Relaxed structures: R-3m CsICl2(11-20) on R-3m Ge4As2Te7(0001)

2 cells of CsICl2(11-20) on 6 of Ge4As2Te7(0001), with [2-201] along [1-210]; the film is strained by +1.5% and −0.4% in the plane and +0.0% along its normal. The learned potential PET-MAD placed the film on the substrate, for up to three pairs of terminations. DFT then relaxed up to 6 Å on each side of the interface, with the rest of the substrate held and the rest of the film rigid, and the same atoms of each slab alone.

The interface (12 As, 24 Cl, 12 Cs, 24 Ge, 12 I and 42 Te atoms), relaxed in r2SCAN+rVV10:
126
Lattice="-8.2846 0 0 2.0711 -10.762 0 0 0 53.76" pbc="T T F"
Te -4.141 -7.174 6.942
Te 0.001 -7.174 6.942
Te -6.212 -3.586 6.942
Te -2.07 -3.586 6.942
Te -8.283 0.001 6.942
Te -4.141 0.001 6.942
As -6.213 -8.37 8.478
As -2.07 -8.37 8.478
As -4.141 -4.783 8.478
As 0.001 -4.783 8.478
As -6.213 -1.196 8.478
As -2.07 -1.196 8.478
Te -4.138 -9.564 10.314
Te 0.004 -9.564 10.314
Te -6.209 -5.977 10.314
Te -2.067 -5.977 10.314
Te -4.138 -2.39 10.314
Te 0.004 -2.39 10.314
Ge -4.142 -7.175 11.979
Ge 0 -7.175 11.979
Ge -6.213 -3.587 11.979
Ge -2.071 -3.587 11.979
Ge -4.142 0 11.979
Ge 0 0 11.979
Te -6.213 -8.37 13.774
Te -2.071 -8.37 13.774
Te -4.142 -4.783 13.774
Te 0 -4.783 13.774
Te -6.213 -1.196 13.774
Te -2.071 -1.196 13.774
Ge -4.142 -9.566 15.487
Ge 0 -9.566 15.487
Ge -6.213 -5.979 15.487
Ge -2.071 -5.979 15.487
Ge -4.142 -2.392 15.487
Ge 0 -2.392 15.487
Te -4.142 -7.175 17.248
Te 0 -7.175 17.248
Te -6.213 -3.587 17.248
Te -2.071 -3.587 17.248
Te -4.142 0 17.248
Te 0 0 17.248
Ge -6.213 -8.37 19.008
Ge -2.071 -8.37 19.008
Ge -4.142 -4.783 19.008
Ge 0 -4.783 19.008
Ge -6.213 -1.196 19.008
Ge -2.071 -1.196 19.008
Te -4.142 -9.566 20.721
Te 0 -9.566 20.721
Te -6.213 -5.979 20.721
Te -2.071 -5.979 20.721
Te -4.142 -2.392 20.721
Te 0 -2.392 20.721
Ge -4.142 -7.175 22.517
Ge 0 -7.175 22.517
Ge -6.213 -3.587 22.517
Ge -2.071 -3.587 22.517
Ge -4.142 0 22.517
Ge 0 0 22.517
Te -6.189 -8.41 24.206
Te -2.059 -8.396 24.205
Te -4.153 -4.816 24.199
Te 0.021 -4.813 24.206
Te -6.224 -1.226 24.199
Te -2.076 -1.231 24.207
As -4.203 -9.497 26.034
As -6.239 -5.851 26.005
As -0.028 -9.552 26.077
As -2.087 -6.015 26.069
As -4.08 -2.37 26.078
As 0.054 -2.306 26.059
Te -6.194 -10.755 27.587
Te -4.119 -7.208 27.567
Te -0.038 -7.199 27.567
Te -6.218 -3.612 27.58
Te -2.082 -3.615 27.579
Te -4.093 -0.045 27.588
Cl -3.939 -10.505 30.985
Cl 0.627 -9.481 30.95
I -6.268 -7.325 30.957
Cl -4.891 -5.16 30.956
Cl -0.344 -4.147 30.992
I -7.326 -1.941 30.984
Cs -2.129 -7.323 31.16
Cs -3.182 -1.943 31.161
Cs -5.77 -10.011 34.081
Cs -6.791 -4.637 34.081
I -1.621 -10.014 34.151
Cl -0.328 -7.805 34.153
Cl -3.946 -6.846 34.153
I -2.657 -4.636 34.153
Cl -1.368 -2.426 34.153
Cl -4.985 -1.46 34.151
Cl -3.959 -10.488 37.238
Cl 0.717 -9.546 37.239
I -6.281 -7.327 37.235
Cs -2.139 -7.327 37.237
Cl -4.995 -5.107 37.238
Cl -0.318 -4.165 37.239
I -7.317 -1.946 37.235
Cs -3.174 -1.946 37.237
Cs -5.763 -10.018 40.357
I -1.621 -10.017 40.355
Cl -0.335 -7.798 40.358
Cl -3.943 -6.855 40.358
Cs -6.799 -4.637 40.357
I -2.657 -4.636 40.355
Cl -1.37 -2.417 40.358
Cl -4.978 -1.474 40.358
Cl -3.948 -10.494 43.462
Cl 0.702 -9.53 43.468
I -6.286 -7.324 43.465
Cl -4.984 -5.113 43.462
Cl -0.333 -4.149 43.468
I -7.322 -1.943 43.465
Cs -2.148 -7.327 43.557
Cs -3.184 -1.946 43.557
Cs -5.763 -10.012 46.444
Cs -6.798 -4.631 46.444
Cl -0.229 -7.848 46.731
Cl -4.049 -6.78 46.747
Cl -1.264 -2.467 46.731
Cl -5.084 -1.399 46.747
I -1.625 -10.005 46.78
I -2.66 -4.624 46.78

The strained slab of R-3m CsICl2(11-20) alone (24 Cl, 12 Cs and 12 I atoms), relaxed in r2SCAN+rVV10:
48
Lattice="-8.2846 0 0 2.0711 -10.762 0 0 0 30.24" pbc="T T F"
I -6.287 -7.319 7.132
I -7.322 -1.938 7.138
Cl -3.858 -10.539 7.199
Cl 0.614 -9.477 7.163
Cl -4.895 -5.16 7.185
Cl -0.421 -4.092 7.157
Cs -2.138 -7.329 7.478
Cs -3.177 -1.945 7.476
Cs -5.766 -10.031 10.356
Cl -3.959 -6.846 10.445
Cs -6.793 -4.642 10.355
I -1.619 -10.023 10.455
Cl -0.318 -7.817 10.452
I -2.656 -4.644 10.452
Cl -1.354 -2.438 10.453
Cl -4.992 -1.465 10.452
Cl -3.955 -10.505 13.566
Cl 0.721 -9.562 13.566
I -6.277 -7.343 13.563
Cs -2.135 -7.344 13.565
Cl -4.991 -5.124 13.566
Cl -0.314 -4.181 13.566
I -7.313 -1.962 13.563
Cs -3.17 -1.963 13.565
Cs -5.759 -10.034 16.684
I -1.617 -10.034 16.682
Cl -0.331 -7.814 16.685
Cl -3.939 -6.872 16.686
Cs -6.795 -4.654 16.684
I -2.653 -4.653 16.682
Cl -1.366 -2.433 16.685
Cl -4.974 -1.491 16.686
Cl -3.944 -10.511 19.79
Cl 0.706 -9.547 19.795
I -6.282 -7.341 19.792
Cl -4.98 -5.13 19.79
Cl -0.329 -4.166 19.795
I -7.318 -1.96 19.792
Cs -2.144 -7.344 19.884
Cs -3.18 -1.963 19.884
Cs -5.759 -10.029 22.772
Cs -6.795 -4.648 22.772
I -1.621 -10.022 23.108
Cl -0.225 -7.865 23.059
Cl -4.045 -6.797 23.074
I -2.656 -4.641 23.108
Cl -1.26 -2.484 23.059
Cl -5.08 -1.416 23.074
